Relaxed structures from a DFT study of the etch step (*Si)SiH3 + H(g) → *Si• + SiH4(g) (H• breaking the last Si-Si back bond) on Si(111), with one H on each top Si atom

They can include metastable forms, forms that only their symmetry keeps from distorting, and reference structures, such as a clean host or a free molecule. Many lattices were held, and may come from another functional. Learned potentials proposed many of the starting structures, and made any amorphous part.

A slab (21 H and 55 Si atoms, net moment 1 μB), relaxed in r2SCAN+rVV10 with the first 27 atoms held:
76
Lattice="11.531 0 0 -5.7655 9.9861 0 0 0 27.5" pbc="T T F"
H 1.922 1.11 6
H 5.765 1.11 6
H 9.609 1.11 6
H 0 4.438 6
H 3.844 4.438 6
H 7.687 4.438 6
H -1.922 7.767 6
H 1.922 7.767 6
H 5.766 7.767 6
Si 1.922 1.11 7.496
Si 5.765 1.11 7.496
Si 9.609 1.11 7.496
Si 0 4.438 7.496
Si 3.844 4.438 7.496
Si 7.687 4.438 7.496
Si -1.922 7.767 7.496
Si 1.922 7.767 7.496
Si 5.766 7.767 7.496
Si 0 0 8.28
Si 3.844 0 8.28
Si 7.687 0 8.28
Si -1.922 3.329 8.28
Si 1.922 3.329 8.28
Si 5.766 3.329 8.28
Si -3.844 6.657 8.28
Si 0 6.657 8.28
Si 3.844 6.657 8.28
Si 0.001 -0.001 10.627
Si 7.688 0 10.628
Si -1.922 3.328 10.628
Si 1.923 3.329 10.631
Si 5.765 3.329 10.632
Si -3.841 6.658 10.624
Si -0.002 6.658 10.624
Si 3.844 6.656 10.631
Si -1.921 9.983 10.624
Si 0.001 2.218 11.413
Si 3.844 2.213 11.413
Si 7.688 2.219 11.415
Si -1.921 5.547 11.41
Si 1.918 5.55 11.412
Si 5.771 5.55 11.414
Si -3.842 8.875 11.41
Si 0.001 8.876 11.41
Si 3.845 8.876 11.413
Si 0.001 2.217 13.763
Si 3.844 2.209 13.769
Si 7.688 2.218 13.765
Si -1.921 5.545 13.759
Si 1.915 5.551 13.767
Si 5.774 5.551 13.77
Si -3.842 8.874 13.76
Si 0.002 8.875 13.76
Si 3.845 8.875 13.763
Si 3.844 4.437 14.437
Si 1.92 1.105 14.527
Si 5.77 1.105 14.529
Si 9.611 1.108 14.523
Si -0.002 4.435 14.527
Si 7.693 4.435 14.529
Si -1.919 7.764 14.521
Si 1.923 7.769 14.528
Si 5.768 7.769 14.528
H 1.916 1.098 16.022
H 5.773 1.097 16.024
H 9.613 1.107 16.019
H -0.01 4.435 16.022
H 7.703 4.436 16.024
H -1.919 7.764 16.016
H 1.919 7.775 16.023
H 5.772 7.778 16.023
H 2.699 3.776 17.538
H 5.125 3.784 17.514
H 3.906 5.881 17.548
Si 3.915 4.475 18.017
H 3.929 4.458 19.502

A slab (21 H and 55 Si atoms, net moment 1 μB), relaxed in r2SCAN+rVV10 with the first 27 atoms held:
76
Lattice="11.531 0 0 -5.7655 9.9861 0 0 0 27.5" pbc="T T F"
H 1.922 1.11 6
H 5.765 1.11 6
H 9.609 1.11 6
H 0 4.438 6
H 3.844 4.438 6
H 7.687 4.438 6
H -1.922 7.767 6
H 1.922 7.767 6
H 5.766 7.767 6
Si 1.922 1.11 7.496
Si 5.765 1.11 7.496
Si 9.609 1.11 7.496
Si 0 4.438 7.496
Si 3.844 4.438 7.496
Si 7.687 4.438 7.496
Si -1.922 7.767 7.496
Si 1.922 7.767 7.496
Si 5.766 7.767 7.496
Si 0 0 8.28
Si 3.844 0 8.28
Si 7.687 0 8.28
Si -1.922 3.329 8.28
Si 1.922 3.329 8.28
Si 5.766 3.329 8.28
Si -3.844 6.657 8.28
Si 0 6.657 8.28
Si 3.844 6.657 8.28
Si 0 -0.001 10.627
Si 7.688 0 10.628
Si -1.922 3.328 10.628
Si 1.923 3.329 10.631
Si 5.764 3.329 10.632
Si -3.841 6.658 10.624
Si -0.003 6.659 10.624
Si 3.843 6.656 10.631
Si -1.922 9.982 10.624
Si 0.001 2.218 11.413
Si 3.844 2.212 11.412
Si 7.688 2.219 11.415
Si -1.922 5.547 11.411
Si 1.917 5.55 11.411
Si 5.771 5.55 11.412
Si -3.843 8.875 11.41
Si 0 8.876 11.411
Si 3.844 8.876 11.413
Si 0.001 2.217 13.763
Si 3.845 2.209 13.768
Si 7.688 2.218 13.765
Si -1.921 5.546 13.76
Si 1.915 5.551 13.767
Si 5.774 5.551 13.766
Si -3.842 8.875 13.759
Si 0.001 8.875 13.761
Si 3.845 8.875 13.763
Si 3.845 4.438 14.432
Si 1.92 1.105 14.527
Si 5.769 1.105 14.529
Si 9.611 1.108 14.524
Si -0.002 4.435 14.527
Si 7.692 4.436 14.528
Si -1.92 7.765 14.522
Si 1.923 7.769 14.528
Si 5.767 7.768 14.526
H 1.917 1.095 16.022
H 5.772 1.098 16.024
H 9.612 1.107 16.019
H -0.012 4.437 16.022
H 7.698 4.438 16.023
H -1.92 7.765 16.017
H 1.919 7.775 16.023
H 5.772 7.773 16.021
H 2.514 3.687 17.376
H 4.935 3.648 17.508
H 3.754 5.768 17.509
Si 3.708 4.353 17.947
H 3.626 4.306 19.429
